Relaxed structures: Fm-3m Pt(100) on Pnma HfSi(001)

10 cells of Pt(100) on 3 of HfSi(001), with [001] along [1-10]; the film is strained by +2.2% and −2.3% in the plane and +0.1% along its normal. The learned potential PET-MAD placed the film on the substrate, for up to three pairs of terminations. DFT then relaxed up to 6 Å on each side of the interface, with the rest of the substrate held and the rest of the film rigid, and the same atoms of each slab alone.

The interface (Hf30Pt60Si30), relaxed in r2SCAN+rVV10:
120
Lattice="3.7609 6.8534 0 -7.5217 6.8534 0 0 0 38.4" pbc="T T F"
Si -4.702 7.096 7.506
Si -0.941 7.096 7.506
Si 2.82 7.095 7.506
Hf 0.938 2.042 7.613
Hf -2.823 8.896 7.613
Hf 0.938 8.896 7.613
Si -0.94 3.749 8.535
Si -4.701 10.603 8.535
Si -0.94 10.603 8.535
Hf -2.822 5.686 8.752
Hf 0.939 5.686 8.752
Hf -2.822 12.539 8.752
Hf -0.941 1.23 10.092
Si -2.821 3.162 10.113
Si 0.94 3.162 10.113
Hf -4.702 8.083 10.092
Hf -0.941 8.083 10.092
Si -2.821 10.015 10.113
Hf -4.701 4.644 11.342
Hf -0.94 4.644 11.342
Si -6.582 6.571 11.305
Si -2.821 6.571 11.305
Si 0.94 6.571 11.305
Hf -4.701 11.498 11.342
Hf 0.94 2.225 12.664
Si -4.701 7.147 12.736
Si -0.94 7.147 12.736
Si 2.821 7.147 12.736
Hf -2.821 9.078 12.664
Hf 0.94 9.078 12.664
Si -0.94 3.721 13.893
Si -4.701 10.574 13.893
Si -0.94 10.574 13.893
Hf -2.821 5.652 13.965
Hf 0.94 5.652 13.965
Hf -2.821 12.505 13.965
Hf -4.7 8.072 15.245
Hf -0.942 1.225 15.251
Si 0.944 3.146 15.35
Hf -0.949 8.068 15.253
Si -2.817 9.997 15.347
Si -2.832 3.137 15.362
Si -2.825 6.539 16.483
Si 0.937 6.546 16.483
Si -6.577 6.552 16.493
Hf -0.953 4.585 16.643
Hf -4.69 11.461 16.635
Hf -4.713 4.596 16.672
Si -0.947 7.116 17.801
Si -4.696 7.151 17.795
Si 2.82 7.158 17.783
Hf 0.979 2.249 17.897
Hf -2.815 9.087 17.895
Hf 0.896 9.09 17.934
Hf 0.963 5.722 19.216
Si -0.948 3.57 19.339
Hf -2.849 5.765 19.252
Si -4.644 10.477 19.293
Hf -2.815 12.705 19.325
Si -0.99 10.512 19.396
Pt -0.927 1.133 19.911
Pt -1.059 7.998 19.937
Pt -4.631 7.92 19.97
Pt 1.009 3.146 20.659
Pt -2.873 3.184 20.767
Pt -2.836 9.996 20.789
Pt -1.004 5.219 21.022
Pt 2.857 5.25 21.125
Pt -4.67 5.48 21.182
Pt 0.851 7.1 21.548
Pt -6.595 7.226 21.909
Pt -3.848 7.549 22.798
Pt -1.175 8.272 22.83
Pt -2.863 4.866 23.12
Pt -4.422 10.21 23.052
Pt -2.136 2.201 23.178
Pt 0.45 2.779 23.177
Pt -1.751 10.879 23.176
Pt -0.207 5.549 23.424
Pt 2.535 6.344 23.418
Pt -4.599 5.92 25
Pt -5.304 8.536 25.004
Pt -2.723 9.238 25.034
Pt -1.206 3.844 25.149
Pt 1.53 4.449 25.129
Pt -2.017 6.645 25.068
Pt -0.102 10.005 25.112
Pt -3.364 12.01 25.091
Pt -0.369 1.141 25.175
Pt 0.681 7.338 25.158
Pt -2.112 2.123 27.055
Pt 0.521 2.808 27.055
Pt -2.864 4.864 27.055
Pt -0.231 5.55 27.055
Pt 2.401 6.235 27.055
Pt -6.249 6.92 27.055
Pt -3.616 7.606 27.055
Pt -0.984 8.291 27.055
Pt -4.368 10.347 27.055
Pt -1.736 11.032 27.055
Pt -0.42 1.095 29.015
Pt -1.172 3.837 29.015
Pt 1.461 4.522 29.015
Pt -4.557 5.893 29.015
Pt -1.924 6.578 29.015
Pt 0.709 7.263 29.015
Pt -5.309 8.634 29.015
Pt -2.676 9.319 29.015
Pt -0.044 10.005 29.015
Pt -3.428 12.061 29.015
Pt -2.113 2.126 30.928
Pt 0.52 2.811 30.928
Pt -2.865 4.867 30.928
Pt -0.232 5.552 30.928
Pt 2.4 6.238 30.928
Pt -6.25 6.923 30.928
Pt -3.617 7.608 30.928
Pt -0.985 8.294 30.928
Pt -4.369 10.35 30.928
Pt -1.737 11.035 30.928

The strained slab of Fm-3m Pt(100) alone (Pt60), relaxed in r2SCAN+rVV10:
60
Lattice="3.7609 6.8534 0 -7.5217 6.8534 0 0 0 23.04" pbc="T T F"
Pt -0.439 1.153 6.692
Pt -1.192 3.895 6.692
Pt 1.441 4.58 6.692
Pt -4.576 5.95 6.692
Pt -1.944 6.635 6.692
Pt 0.689 7.321 6.692
Pt -5.329 8.692 6.692
Pt -2.696 9.377 6.692
Pt -0.063 10.062 6.692
Pt -3.448 12.119 6.692
Pt -2.131 2.18 8.601
Pt 0.501 2.866 8.601
Pt -2.883 4.921 8.601
Pt -0.251 5.607 8.601
Pt 2.382 6.293 8.601
Pt -6.268 6.978 8.601
Pt -3.635 7.663 8.601
Pt -1.003 8.348 8.601
Pt -4.388 10.405 8.601
Pt -1.755 11.09 8.601
Pt -0.438 1.151 10.541
Pt -1.19 3.893 10.541
Pt 1.442 4.578 10.541
Pt -4.575 5.949 10.541
Pt -1.942 6.634 10.541
Pt 0.69 7.319 10.541
Pt -5.327 8.69 10.541
Pt -2.695 9.375 10.541
Pt -0.062 10.06 10.541
Pt -3.447 12.117 10.541
Pt -2.13 2.179 12.497
Pt 0.503 2.864 12.497
Pt -2.882 4.92 12.497
Pt -0.25 5.605 12.497
Pt 2.383 6.29 12.497
Pt -6.267 6.976 12.497
Pt -3.634 7.661 12.497
Pt -1.002 8.347 12.497
Pt -4.386 10.403 12.497
Pt -1.754 11.088 12.497
Pt -0.438 1.151 14.458
Pt -1.19 3.892 14.458
Pt 1.443 4.577 14.458
Pt -4.575 5.948 14.458
Pt -1.942 6.633 14.458
Pt 0.691 7.319 14.458
Pt -5.327 8.69 14.458
Pt -2.694 9.375 14.458
Pt -0.062 10.06 14.458
Pt -3.446 12.116 14.458
Pt -2.131 2.181 16.371
Pt 0.502 2.867 16.371
Pt -2.883 4.923 16.371
Pt -0.25 5.608 16.371
Pt 2.382 6.293 16.371
Pt -6.268 6.979 16.371
Pt -3.635 7.664 16.371
Pt -1.003 8.349 16.371
Pt -4.388 10.405 16.371
Pt -1.755 11.091 16.371
